Relaxed structures from a DFT study of Sb substituting for Si at the coherent interface of C54 TiSi2(001) with O-terminated α-quartz SiO2(0001)

They can include metastable forms and reference structures, such as a clean host or a free molecule. Learned potentials proposed many of the starting structures, and made any amorphous part.

A periodic cell (O36SbSi52Ti19), relaxed in r2SCAN with the first 18 atoms held:
108
Lattice="7.1153 4.1324 0 -7.1577 4.1324 0 -1.769 0.4366 24.2586" pbc="T T T"
Si -3.811 5.605 0.044
Si -1.422 1.471 0.061
Si 0.935 5.606 0.055
Si -5.928 4.084 0.247
Si -1.172 4.086 0.249
Si 3.59 4.079 0.243
Si -2.284 0.858 21.632
Si -4.676 4.954 21.62
Si 0.068 4.98 21.626
O -5.15 3.595 22.317
O -0.385 3.609 22.315
O -2.787 7.751 22.315
O -2.396 1.996 22.814
O -4.781 6.104 22.794
O -0.05 6.122 22.802
Ti -5.499 3.092 24.097
Ti -0.74 3.095 24.093
Ti -3.137 7.232 24.092
Ti -0.179 0.664 2.197
Si 2.19 2.059 2.242
Ti -2.58 4.797 2.198
Ti 2.18 4.796 2.193
Si -0.214 6.193 2.246
Si -2.57 2.062 2.253
Si -4.953 3.37 2.276
Si -0.193 3.368 2.276
Si 4.561 3.369 2.276
Si -0.145 2.047 4.387
Si -2.596 3.4 4.373
Si 2.154 3.4 4.362
Ti -4.951 4.793 4.387
Ti -0.195 4.794 4.384
Ti 4.568 4.788 4.391
Si -2.537 6.172 4.389
Si 2.212 6.17 4.381
Si -0.248 7.532 4.372
Si 0.977 1.316 6.506
Ti -1.382 2.708 6.53
Ti 3.376 2.711 6.509
Si -3.73 4.124 6.511
Si 1.029 4.114 6.497
Si 5.791 4.107 6.529
Si -1.424 5.452 6.52
Si 3.332 5.455 6.503
Ti 0.983 6.848 6.516
Ti -3.712 2.696 8.628
Ti 0.996 2.722 8.618
Si 3.41 4.108 8.637
Si 0.957 5.438 8.637
Si -3.787 5.465 8.634
Si -1.381 1.303 8.681
Si -6.137 4.116 8.651
Si -1.346 4.116 8.669
Ti -1.381 6.834 8.679
Si -4.939 3.371 10.636
Si 2.163 1.982 10.746
Si -0.188 3.387 10.744
Si 4.495 3.421 10.737
Si -2.592 1.895 10.842
Ti -2.669 4.737 10.79
Ti 2.201 4.689 10.844
Ti -0.096 0.701 10.939
Sb -0.207 6.12 11.219
Si -1.59 3.068 12.545
Si 3.194 2.914 12.652
Ti -4.931 4.482 12.749
O 2.45 4.433 13.005
O -6.922 4.723 12.95
O -2.583 4.397 13.14
O -5.008 2.841 13.781
O -2.913 6.895 13.946
O -0.82 2.701 13.96
Si 2.456 5.515 14.292
Si -0.04 1.331 14.367
Si -2.395 5.448 14.443
O -0.892 5.539 14.945
O 3.929 5.511 14.94
O -5.689 5.634 14.974
O 1.509 4.869 15.446
O -0.848 0.539 15.511
O -3.312 4.841 15.619
Si 0.068 5.012 16.141
Si 4.806 4.95 16.162
Si -4.794 5.054 16.221
O -0.438 3.603 16.738
O 4.243 3.583 16.789
O -5.326 3.651 16.768
O -2.258 1.892 17.364
O 0.036 6.032 17.389
O -4.804 6.09 17.445
Si -1.352 3.077 17.974
Si 3.339 3.091 18.038
Si 0.928 7.216 18.017
O -7.154 4.208 18.637
O -2.318 4.221 18.574
O 2.412 4.261 18.625
O -5.195 2.588 19.187
O -0.404 2.569 19.176
O -2.859 6.673 19.206
Si -7.055 5.314 19.821
Si -2.295 5.285 19.801
Si 2.461 5.343 19.829
O -5.543 5.457 20.346
O -0.794 5.471 20.345
O -3.146 1.372 20.359
O -3.172 4.798 21.061
O -7.929 4.874 21.097
O 1.584 4.87 21.09

A periodic cell (O36SbSi52Ti19), relaxed in r2SCAN with the first 18 atoms held:
108
Lattice="7.1153 4.1324 0 -7.1577 4.1324 0 -1.769 0.4366 24.2586" pbc="T T T"
Si -3.811 5.605 0.044
Si -1.422 1.471 0.061
Si 0.935 5.606 0.055
Si -5.928 4.084 0.247
Si -1.172 4.086 0.249
Si 3.59 4.079 0.243
Si -2.284 0.858 21.632
Si -4.676 4.954 21.62
Si 0.068 4.98 21.626
O -5.15 3.595 22.317
O -0.385 3.609 22.315
O -2.787 7.751 22.315
O -2.396 1.996 22.814
O -4.781 6.104 22.794
O -0.05 6.122 22.802
Ti -5.499 3.092 24.097
Ti -0.74 3.095 24.093
Ti -3.137 7.232 24.092
Ti -0.17 0.675 2.192
Si -2.563 2.073 2.241
Si 2.199 2.068 2.239
Ti -2.569 4.807 2.193
Ti 2.19 4.806 2.186
Si -0.204 6.204 2.239
Si -4.939 3.382 2.27
Si -0.182 3.378 2.272
Si 4.574 3.376 2.268
Si 2.187 3.409 4.349
Si -0.124 2.054 4.38
Si -2.571 3.408 4.362
Ti -4.93 4.801 4.379
Ti -0.171 4.803 4.376
Ti 4.59 4.8 4.372
Si -2.519 6.179 4.379
Si 2.239 6.181 4.367
Si -0.23 7.547 4.356
Si 1.006 1.336 6.503
Ti -1.356 2.718 6.52
Ti 3.408 2.732 6.499
Si -3.7 4.133 6.492
Si 1.056 4.106 6.481
Si 5.82 4.142 6.503
Si -1.387 5.461 6.502
Si 3.362 5.463 6.488
Ti 1.008 6.869 6.482
Ti -3.668 2.718 8.605
Ti 1.041 2.727 8.634
Si -6.087 4.118 8.631
Si 3.439 4.147 8.62
Si -3.747 5.467 8.611
Si 1.045 5.453 8.561
Ti -1.337 6.855 8.616
Si -1.354 1.322 8.699
Si -1.314 4.123 8.651
Si 0.009 6.021 10.647
Si 2.234 1.987 10.735
Si -4.958 3.309 10.652
Ti -2.621 4.723 10.745
Si -0.159 3.494 10.779
Ti 2.199 4.735 10.832
Ti -0.014 0.702 10.913
Si -2.654 1.997 10.86
Sb -2.392 7.497 11.082
Si -1.573 3.108 12.545
Ti -4.959 4.476 12.742
Si 2.882 2.89 12.878
O -6.915 4.735 12.953
O -2.568 4.452 13.122
O 2.282 4.458 13.082
O -5.056 2.88 13.817
O -0.868 2.689 13.977
O -3.088 6.889 14.051
Si -0.086 1.317 14.378
Si 2.371 5.559 14.352
Si -2.477 5.448 14.474
O 3.854 5.513 14.968
O -0.979 5.58 14.988
O -5.788 5.661 15.084
O -0.931 0.488 15.469
O 1.431 4.927 15.511
O -3.392 4.773 15.614
Si 4.752 4.926 16.164
Si -0.022 5.034 16.18
Si -4.853 5.02 16.26
O -0.505 3.605 16.738
O -5.393 3.611 16.784
O 4.192 3.561 16.796
O -2.276 1.857 17.377
O -4.806 6.032 17.503
O -0.055 6.025 17.451
Si -1.388 3.056 17.985
Si 3.319 3.063 18.063
Si 0.879 7.193 18.051
O -2.354 4.194 18.596
O 2.39 4.231 18.65
O -7.178 4.205 18.666
O -5.219 2.565 19.197
O -0.414 2.567 19.175
O -2.851 6.667 19.218
Si -7.058 5.322 19.834
Si -2.297 5.273 19.808
Si 2.456 5.328 19.839
O -5.541 5.461 20.346
O -0.79 5.458 20.338
O -3.146 1.364 20.354
O -3.168 4.799 21.076
O -7.923 4.887 21.116
O 1.589 4.866 21.11

A periodic cell (O36SbSi52Ti19), relaxed in r2SCAN with the first 18 atoms held:
108
Lattice="7.1153 4.1324 0 -7.1577 4.1324 0 -1.769 0.4366 24.2586" pbc="T T T"
Si -3.811 5.605 0.044
Si -1.422 1.471 0.061
Si 0.935 5.606 0.055
Si -5.928 4.084 0.247
Si -1.172 4.086 0.249
Si 3.59 4.079 0.243
Si -2.284 0.858 21.632
Si -4.676 4.954 21.62
Si 0.068 4.98 21.626
O -5.15 3.595 22.317
O -0.385 3.609 22.315
O -2.787 7.751 22.315
O -2.396 1.996 22.814
O -4.781 6.104 22.794
O -0.05 6.122 22.802
Ti -5.499 3.092 24.097
Ti -0.74 3.095 24.093
Ti -3.137 7.232 24.092
Ti -0.185 0.656 2.194
Si 2.183 2.049 2.241
Si -2.578 2.056 2.244
Ti -2.587 4.788 2.193
Ti 2.173 4.787 2.187
Si -0.22 6.184 2.241
Si -4.958 3.363 2.271
Si -0.2 3.359 2.273
Si 4.558 3.36 2.27
Si -0.16 2.034 4.384
Si -2.612 3.392 4.366
Si 2.145 3.389 4.354
Ti -4.965 4.782 4.383
Ti -0.209 4.782 4.381
Ti 4.551 4.784 4.377
Si -2.559 6.16 4.38
Si 2.205 6.161 4.372
Si -0.255 7.523 4.353
Si 0.962 1.313 6.506
Ti -1.402 2.691 6.517
Ti 3.356 2.709 6.506
Si -3.752 4.107 6.509
Si 1.013 4.085 6.493
Si 5.768 4.088 6.487
Si -1.436 5.434 6.499
Si 3.31 5.438 6.497
Ti 0.967 6.83 6.489
Si -1.373 1.228 8.619
Ti -3.726 2.682 8.632
Si -6.157 4.079 8.616
Si -1.4 4.112 8.645
Si 3.383 4.105 8.65
Si 0.941 5.424 8.6
Si -3.845 5.458 8.623
Ti -1.428 6.826 8.614
Ti 0.938 2.706 8.651
Si -5.043 3.349 10.647
Si 2.119 1.98 10.748
Si -0.127 6.098 10.68
Si -2.711 7.356 10.747
Si -0.194 3.659 10.791
Ti 2.133 4.681 10.835
Ti -2.686 4.767 10.76
Ti -7.249 4.641 10.913
Sb -2.592 1.847 11.111
Si 3.14 2.89 12.711
Si -1.315 3.286 12.714
Ti -4.997 4.522 12.767
O 2.404 4.417 13.045
O -6.985 4.716 12.956
O -2.371 4.528 13.163
O -4.954 2.859 13.772
O -2.9 6.969 13.975
O -0.683 2.744 14.117
Si 2.48 5.53 14.3
Si -0.015 1.29 14.409
Si -2.331 5.554 14.487
O 3.967 5.522 14.93
O -5.639 5.523 14.96
O -0.834 5.654 15.008
O 1.55 4.918 15.489
O -0.829 0.521 15.555
O -3.244 4.872 15.627
Si -4.729 5.033 16.235
Si 4.818 4.97 16.176
Si 0.111 5.062 16.187
O -5.236 3.636 16.817
O 4.247 3.612 16.81
O -0.412 3.654 16.768
O -2.241 1.93 17.359
O -4.795 6.11 17.423
O 0.075 6.062 17.447
Si -1.342 3.113 17.983
Si 3.332 3.112 18.045
Si -6.144 3.115 18.055
O -2.323 4.248 18.573
O -7.12 4.255 18.627
O 2.399 4.282 18.626
O -5.181 2.618 19.247
O -0.409 2.6 19.196
O -2.874 6.691 19.22
Si -7.051 5.343 19.83
Si -2.298 5.303 19.808
Si 2.462 5.35 19.845
O -0.794 5.483 20.348
O -3.14 1.367 20.357
O -5.539 5.48 20.352
O -3.171 4.801 21.063
O -7.928 4.877 21.093
O 1.585 4.862 21.099

A periodic cell (O36SbSi52Ti19), relaxed in r2SCAN with the first 18 atoms held:
108
Lattice="7.1153 4.1324 0 -7.1577 4.1324 0 -1.769 0.4366 24.2586" pbc="T T T"
Si -3.811 5.605 0.044
Si -1.422 1.471 0.061
Si 0.935 5.606 0.055
Si -5.928 4.084 0.247
Si -1.172 4.086 0.249
Si 3.59 4.079 0.243
Si -2.284 0.858 21.632
Si -4.676 4.954 21.62
Si 0.068 4.98 21.626
O -5.15 3.595 22.317
O -0.385 3.609 22.315
O -2.787 7.751 22.315
O -2.396 1.996 22.814
O -4.781 6.104 22.794
O -0.05 6.122 22.802
Ti -5.499 3.092 24.097
Ti -0.74 3.095 24.093
Ti -3.137 7.232 24.092
Ti -0.171 0.67 2.192
Si -2.564 2.067 2.244
Si 2.195 2.063 2.238
Ti -2.574 4.802 2.194
Ti 2.186 4.802 2.187
Si -0.207 6.199 2.24
Si -4.944 3.376 2.271
Si -0.186 3.372 2.271
Si 4.572 3.376 2.27
Si -0.128 2.049 4.379
Si -2.58 3.406 4.365
Si 2.175 3.405 4.35
Ti -4.936 4.795 4.379
Ti -0.18 4.798 4.375
Ti 4.582 4.797 4.382
Si -2.532 6.178 4.378
Si 2.233 6.174 4.371
Si -0.229 7.54 4.354
Si 0.997 1.319 6.498
Ti -1.359 2.714 6.512
Ti 3.388 2.731 6.502
Si -3.712 4.121 6.503
Si 1.052 4.113 6.478
Si 5.809 4.118 6.506
Si -1.399 5.471 6.492
Si 3.353 5.467 6.504
Ti 1.003 6.854 6.489
Ti 1.016 2.715 8.61
Si -6.097 4.093 8.633
Si 3.436 4.132 8.647
Si -1.353 4.157 8.605
Si 0.995 5.445 8.596
Si -3.768 5.47 8.602
Ti -1.387 6.847 8.638
Si -1.351 1.281 8.654
Ti -3.659 2.705 8.65
Si 2.245 1.952 10.714
Si -4.928 3.353 10.672
Ti -2.615 4.811 10.747
Si -0.027 6.196 10.664
Si 4.538 3.406 10.792
Ti 2.23 4.782 10.83
Si -2.554 1.799 10.873
Ti -7.218 4.716 10.91
Sb -0.127 3.464 11.021
Si 3.168 2.942 12.684
Si -1.903 2.982 12.765
Ti -4.957 4.527 12.76
O -6.954 4.717 12.947
O 2.451 4.477 13.013
O -2.667 4.447 13.212
O -5.006 2.877 13.806
O -2.93 6.947 13.984
O -0.94 2.639 14.056
Si 2.428 5.54 14.307
Si -0.1 1.277 14.385
Si -2.444 5.508 14.51
O -0.929 5.543 14.971
O 3.891 5.528 14.987
O -5.759 5.622 15.006
O 1.47 4.878 15.442
O -0.898 0.454 15.515
O -3.357 4.893 15.678
Si 4.775 4.92 16.185
Si 0.04 5.009 16.158
Si -4.855 5.061 16.253
O -0.457 3.597 16.747
O -5.354 3.641 16.784
O 4.184 3.562 16.801
O -2.247 1.858 17.387
O 0.016 6.019 17.414
O -4.878 6.092 17.482
Si -1.359 3.062 17.988
Si 0.908 7.206 18.037
Si 3.294 3.076 18.061
O -2.331 4.201 18.586
O 2.39 4.261 18.646
O -7.172 4.202 18.652
O -5.203 2.59 19.202
O -0.401 2.569 19.187
O -2.882 6.654 19.208
Si -7.056 5.312 19.831
Si -2.299 5.273 19.806
Si 2.459 5.348 19.843
O -5.54 5.454 20.343
O -0.794 5.467 20.34
O -3.142 1.371 20.356
O -3.169 4.793 21.071
O -7.926 4.875 21.108
O 1.589 4.876 21.107

A periodic cell (O36SbSi52Ti19), relaxed in r2SCAN with the first 18 atoms held:
108
Lattice="7.1153 4.1324 0 -7.1577 4.1324 0 -1.769 0.4366 24.2586" pbc="T T T"
Si -3.811 5.605 0.044
Si -1.422 1.471 0.061
Si 0.935 5.606 0.055
Si -5.928 4.084 0.247
Si -1.172 4.086 0.249
Si 3.59 4.079 0.243
Si -2.284 0.858 21.632
Si -4.676 4.954 21.62
Si 0.068 4.98 21.626
O -5.15 3.595 22.317
O -0.385 3.609 22.315
O -2.787 7.751 22.315
O -2.396 1.996 22.814
O -4.781 6.104 22.794
O -0.05 6.122 22.802
Ti -5.499 3.092 24.097
Ti -0.74 3.095 24.093
Ti -3.137 7.232 24.092
Ti -0.18 0.668 2.192
Si -2.572 2.065 2.244
Si 2.188 2.06 2.241
Ti -2.583 4.8 2.193
Ti 2.179 4.798 2.191
Si -0.216 6.187 2.24
Si -4.953 3.372 2.273
Si -0.195 3.37 2.275
Si 4.564 3.372 2.272
Si -0.232 7.528 4.341
Si -0.146 2.045 4.385
Si -2.614 3.404 4.36
Si 2.151 3.401 4.36
Ti -4.961 4.796 4.386
Ti -0.204 4.79 4.386
Ti 4.556 4.797 4.38
Si -2.557 6.177 4.383
Si 2.209 6.176 4.38
Si 5.795 4.044 6.441
Si 0.962 1.308 6.519
Ti -1.392 2.735 6.496
Ti 3.363 2.724 6.52
Si -3.739 4.132 6.51
Si 1.024 4.105 6.5
Si -1.438 5.457 6.499
Si 3.31 5.458 6.504
Ti 0.975 6.849 6.506
Ti -3.743 2.729 8.642
Si 0.949 5.444 8.623
Si -3.831 5.471 8.649
Ti 0.974 2.727 8.656
Si -6.04 4.056 8.681
Si 3.276 4.078 8.672
Si -1.376 4.197 8.661
Ti -1.421 6.826 8.65
Sb -1.403 1.32 8.8
Si -4.972 3.26 10.739
Si -0.106 6.078 10.716
Si 2.127 1.968 10.787
Si 4.461 3.395 10.782
Si -0.209 3.587 10.8
Ti -2.663 4.791 10.802
Ti 2.134 4.699 10.895
Ti -7.214 4.629 11.044
Si -2.835 1.952 11.063
Si -1.53 3.056 12.585
Si 3.172 2.88 12.715
Ti -4.928 4.486 12.811
O -6.94 4.624 13.015
O -2.463 4.431 13.123
O 2.416 4.393 13.066
O -4.955 2.834 13.832
O -0.786 2.657 14.005
O -2.865 6.907 13.963
Si 2.483 5.498 14.329
Si -0.029 1.281 14.414
Si -2.338 5.46 14.445
O 3.972 5.472 14.945
O -0.837 5.548 14.957
O -5.658 5.58 14.975
O 1.553 4.873 15.51
O -0.813 0.517 15.587
O -3.27 4.831 15.604
Si 4.825 4.94 16.196
Si -4.747 5.028 16.227
Si 0.097 5.017 16.171
O -5.274 3.631 16.793
O -0.427 3.611 16.758
O 4.26 3.578 16.823
O -2.261 1.904 17.378
O 0.044 6.043 17.412
O -4.782 6.079 17.439
Si -1.352 3.087 17.986
Si 0.946 7.223 18.031
Si 3.337 3.088 18.054
O -7.136 4.227 18.631
O -2.321 4.234 18.576
O 2.401 4.257 18.63
O -5.195 2.591 19.214
O -0.409 2.58 19.193
O -2.872 6.679 19.235
Si -7.052 5.322 19.826
Si -2.296 5.288 19.811
Si 2.46 5.338 19.837
O -5.539 5.466 20.348
O -0.792 5.474 20.346
O -3.144 1.366 20.357
O -3.17 4.791 21.069
O -7.928 4.87 21.096
O 1.585 4.863 21.098

A periodic cell (O36SbSi52Ti19), relaxed in r2SCAN with the first 18 atoms held:
108
Lattice="7.1153 4.1324 0 -7.1577 4.1324 0 -1.769 0.4366 24.2586" pbc="T T T"
Si -3.811 5.605 0.044
Si -1.422 1.471 0.061
Si 0.935 5.606 0.055
Si -5.928 4.084 0.247
Si -1.172 4.086 0.249
Si 3.59 4.079 0.243
Si -2.284 0.858 21.632
Si -4.676 4.954 21.62
Si 0.068 4.98 21.626
O -5.15 3.595 22.317
O -0.385 3.609 22.315
O -2.787 7.751 22.315
O -2.396 1.996 22.814
O -4.781 6.104 22.794
O -0.05 6.122 22.802
Ti -5.499 3.092 24.097
Ti -0.74 3.095 24.093
Ti -3.137 7.232 24.092
Ti -0.181 0.659 2.196
Si -2.572 2.057 2.247
Si 2.187 2.052 2.241
Ti -2.582 4.791 2.197
Ti 2.177 4.791 2.189
Si -0.214 6.188 2.245
Si -4.953 3.364 2.271
Si -0.195 3.365 2.274
Si 4.561 3.362 2.273
Si -0.15 2.038 4.383
Si -2.602 3.392 4.371
Si 2.164 3.391 4.354
Ti -4.948 4.783 4.38
Ti -0.195 4.786 4.387
Ti 4.566 4.784 4.383
Si -2.541 6.163 4.389
Si 2.218 6.165 4.375
Si -0.245 7.527 4.363
Si 0.972 1.311 6.486
Ti -1.389 2.697 6.525
Ti 3.371 2.702 6.514
Si -3.729 4.118 6.511
Si 1.027 4.08 6.489
Si 5.785 4.097 6.511
Si -1.417 5.438 6.519
Si 3.326 5.437 6.495
Ti 0.983 6.834 6.5
Ti -3.685 2.68 8.613
Ti 0.972 2.681 8.627
Si -6.17 4.124 8.598
Si 0.98 5.404 8.586
Ti -1.403 6.836 8.647
Si -1.397 1.28 8.668
Si -1.367 4.096 8.681
Si 3.397 4.098 8.652
Si -3.814 5.454 8.651
Si -0.179 5.915 10.658
Si 2.13 2.045 10.799
Si -0.19 3.42 10.79
Si 4.5 3.385 10.765
Ti -2.608 4.829 10.812
Ti -0.133 0.637 10.924
Si -2.525 1.781 10.899
Sb -4.962 3.202 10.854
Ti 2.149 4.643 10.854
Si -1.595 3.071 12.582
Si 3.193 2.953 12.732
Ti -5.008 4.679 12.903
O 2.472 4.497 13.039
O -7.022 4.692 12.972
O -2.461 4.488 13.111
O -4.971 2.933 13.86
O -2.796 6.999 13.944
O -0.835 2.699 14.002
Si 2.474 5.586 14.322
Si -0.105 1.305 14.393
Si -2.337 5.526 14.427
O -5.711 5.575 14.936
O -0.851 5.581 14.976
O 3.948 5.554 14.975
O 1.538 4.902 15.47
O -0.852 0.54 15.585
O -3.309 4.906 15.561
Si 0.097 5.033 16.166
Si 4.793 4.972 16.206
Si -4.781 5.057 16.201
O -0.423 3.623 16.753
O 4.226 3.603 16.814
O -5.277 3.657 16.786
O -2.259 1.915 17.404
O 0.063 6.049 17.417
O -4.826 6.114 17.408
Si -1.341 3.101 17.99
Si 3.31 3.099 18.045
Si 0.955 7.239 18.03
O -7.134 4.237 18.629
O -2.312 4.249 18.571
O 2.384 4.27 18.632
O -5.181 2.61 19.21
O -0.398 2.594 19.196
O -2.894 6.678 19.217
Si -7.051 5.33 19.826
Si -2.3 5.3 19.808
Si 2.459 5.352 19.836
O -5.538 5.469 20.348
O -3.144 1.366 20.357
O -0.797 5.486 20.35
O -3.171 4.796 21.065
O -7.929 4.875 21.093
O 1.584 4.874 21.096

A periodic cell (O36SbSi52Ti19), relaxed in r2SCAN with the first 18 atoms held:
108
Lattice="7.1153 4.1324 0 -7.1577 4.1324 0 -1.769 0.4366 24.2586" pbc="T T T"
Si -3.811 5.605 0.044
Si -1.422 1.471 0.061
Si 0.935 5.606 0.055
Si -5.928 4.084 0.247
Si -1.172 4.086 0.249
Si 3.59 4.079 0.243
Si -2.284 0.858 21.632
Si -4.676 4.954 21.62
Si 0.068 4.98 21.626
O -5.15 3.595 22.317
O -0.385 3.609 22.315
O -2.787 7.751 22.315
O -2.396 1.996 22.814
O -4.781 6.104 22.794
O -0.05 6.122 22.802
Ti -5.499 3.092 24.097
Ti -0.74 3.095 24.093
Ti -3.137 7.232 24.092
Ti -0.158 0.696 2.194
Si -2.552 2.092 2.243
Si 2.208 2.083 2.234
Ti -2.555 4.825 2.192
Ti 2.201 4.826 2.186
Si -0.193 6.228 2.239
Si -4.925 3.405 2.269
Si -0.171 3.395 2.271
Si 4.587 3.394 2.267
Si 2.204 3.429 4.342
Si -0.104 2.083 4.387
Si -2.551 3.433 4.366
Ti -4.917 4.829 4.381
Ti -0.157 4.825 4.37
Ti 4.611 4.823 4.368
Si -2.496 6.203 4.37
Si 2.24 6.21 4.357
Si -0.213 7.569 4.359
Si 1.022 1.362 6.518
Ti -1.328 2.762 6.536
Ti 3.434 2.766 6.483
Si 1.081 4.133 6.466
Si -3.68 4.177 6.484
Si 5.838 4.181 6.506
Si -1.356 5.504 6.498
Si 3.385 5.527 6.453
Ti 1.034 6.908 6.49
Si 3.46 4.224 8.53
Si 1.063 5.466 8.538
Ti -3.638 2.776 8.588
Ti 1.044 2.763 8.644
Si -3.704 5.526 8.62
Ti -1.32 6.909 8.598
Si -6.046 4.142 8.667
Si -1.279 4.19 8.673
Si -1.325 1.372 8.754
Si 4.435 3.52 10.628
Si 0.055 6.149 10.645
Si 2.381 2.067 10.685
Si -4.852 3.366 10.686
Si -2.614 1.949 10.82
Si -0.116 3.613 10.776
Ti -2.489 4.903 10.824
Ti 0.015 0.755 10.968
Ti 2.235 4.797 11.01
Si -1.486 3 12.537
Sb -1.296 7.037 12.584
Ti -4.783 4.659 12.842
O 2.163 4.795 12.842
O -6.65 5.061 13.033
O -2.599 4.153 13.124
O -5.101 3.076 13.831
O -3.813 6.095 13.778
O -0.82 2.761 14.03
Si 2.245 5.658 14.218
Si -0.027 1.43 14.502
Si -2.724 5.157 14.5
O 3.703 5.487 14.907
O -1.298 5.577 15.098
O 1.205 5.059 15.318
O -1.04 0.501 15.357
O -5.869 5.718 15.393
O -3.471 4.483 15.758
Si 4.642 4.922 16.08
Si -0.168 5.038 16.14
Si -4.893 4.911 16.4
O 4.091 3.54 16.711
O -0.539 3.569 16.698
O -5.536 3.524 16.84
O -2.33 1.828 17.316
O -0.157 5.943 17.479
O -4.708 5.883 17.66
Si -1.421 3.009 17.943
Si 0.774 7.093 18.108
Si -3.804 7.15 18.06
O -2.357 4.143 18.61
O -7.251 4.113 18.748
O 2.406 4.161 18.673
O -0.428 2.499 19.112
O 1.837 6.614 19.22
O -2.745 6.68 19.18
Si -7.072 5.29 19.839
Si -2.28 5.258 19.786
Si 2.45 5.269 19.85
O -0.774 5.43 20.328
O -3.15 1.347 20.352
O -5.557 5.445 20.352
O -3.17 4.827 21.061
O 1.598 4.829 21.141
O -7.917 4.914 21.154

A slab (O36SbSi52Ti19, net moment 0.7 μB), relaxed in r2SCAN with the first 18 atoms held:
108
Lattice="7.1153 4.1324 0 -7.1577 4.1324 0 0 0 37.04" pbc="T T F"
Si -4.676 4.954 15.169
Si 0.068 4.98 15.175
Si 4.831 4.99 15.181
O -5.15 3.595 15.866
O -0.385 3.609 15.864
O 4.371 3.619 15.863
O 2.377 1.972 16.343
O -2.396 1.996 16.363
O -0.05 6.122 16.351
Ti -0.74 3.095 17.642
Ti 4.021 3.1 17.641
Ti 1.616 7.224 17.646
Si -3.191 1.908 17.869
Si 1.578 1.91 17.852
Si -0.834 6.043 17.862
Si -0.539 0.388 18.054
Si -2.941 4.523 18.057
Si 1.821 4.516 18.051
O -0.459 1.627 6.484
O -2.863 5.766 6.489
O 1.909 5.771 6.485
O -0.68 2.888 7.468
O 4.081 2.896 7.473
O 1.687 7.03 7.472
Si -0.054 1.504 8.044
Si -2.456 5.64 8.048
Si 2.309 5.642 8.046
O 1.453 1.465 8.556
O -0.946 5.593 8.554
O 3.815 5.597 8.561
O -0.904 0.633 9.105
O -3.308 4.774 9.111
O 1.454 4.773 9.103
Si -4.785 4.985 9.724
Si -0.023 4.981 9.719
Si 4.736 4.978 9.724
O -5.322 3.573 10.291
O -0.553 3.565 10.283
O 4.199 3.567 10.293
O -2.348 1.848 10.996
O 2.395 1.857 10.994
O 0.001 5.983 10.991
Si -1.417 3.039 11.55
Si 3.329 3.042 11.556
Si 0.927 7.174 11.554
O 0.028 0.054 12.185
O -2.356 4.19 12.172
O 2.398 4.194 12.187
O -0.422 2.546 12.725
O 4.318 2.539 12.732
O 1.922 6.679 12.728
Si 0.103 1.162 13.36
Si -2.298 5.29 13.354
Si 2.457 5.301 13.364
O 1.61 1.321 13.903
O -0.797 5.472 13.904
O 3.959 5.484 13.914
O -0.771 0.734 14.649
O -3.164 4.827 14.638
O 1.583 4.858 14.648
Ti -4.344 5.244 20.008
Ti 0.414 5.242 20.005
Ti 5.173 5.244 20.008
Si -4.336 2.507 20.061
Si 0.426 2.505 20.055
Si -1.963 3.817 20.087
Si 2.794 3.819 20.088
Si -1.978 6.642 20.059
Si 0.395 7.951 20.086
Ti 0.44 1.108 22.203
Si -1.913 2.488 22.2
Si 2.846 2.489 22.201
Si -4.375 3.848 22.184
Si 0.389 3.848 22.174
Si 5.143 3.855 22.179
Ti -1.967 5.242 22.203
Ti 2.792 5.241 22.207
Si 0.447 6.62 22.197
Si -0.801 1.76 24.322
Ti -3.15 3.177 24.329
Ti 1.606 3.166 24.323
Si -5.495 4.566 24.343
Si -0.734 4.567 24.313
Si 4.016 4.562 24.332
Si -3.196 5.909 24.336
Si 1.562 5.917 24.343
Ti -0.79 7.296 24.316
Si -0.682 0.403 26.441
Ti -0.807 3.188 26.442
Si -0.801 5.903 26.444
Si 1.598 1.799 26.485
Ti 4.004 3.163 26.48
Si -3.163 4.566 26.491
Si 1.641 4.555 26.454
Si 3.951 5.922 26.457
Ti 1.615 7.304 26.521
Ti -1.905 1.119 28.527
Si 0.33 2.491 28.494
Si 2.791 3.933 28.577
Si -1.953 4.135 28.574
Ti 0.451 5.209 28.598
Si 2.799 6.397 28.646
Si -1.781 6.643 28.602
Ti -4.387 5.308 28.664
Si 0.396 7.946 28.695
Si 1.577 3.103 30.387
Ti -0.154 1.25 30.544
Sb -2.788 2.876 30.687
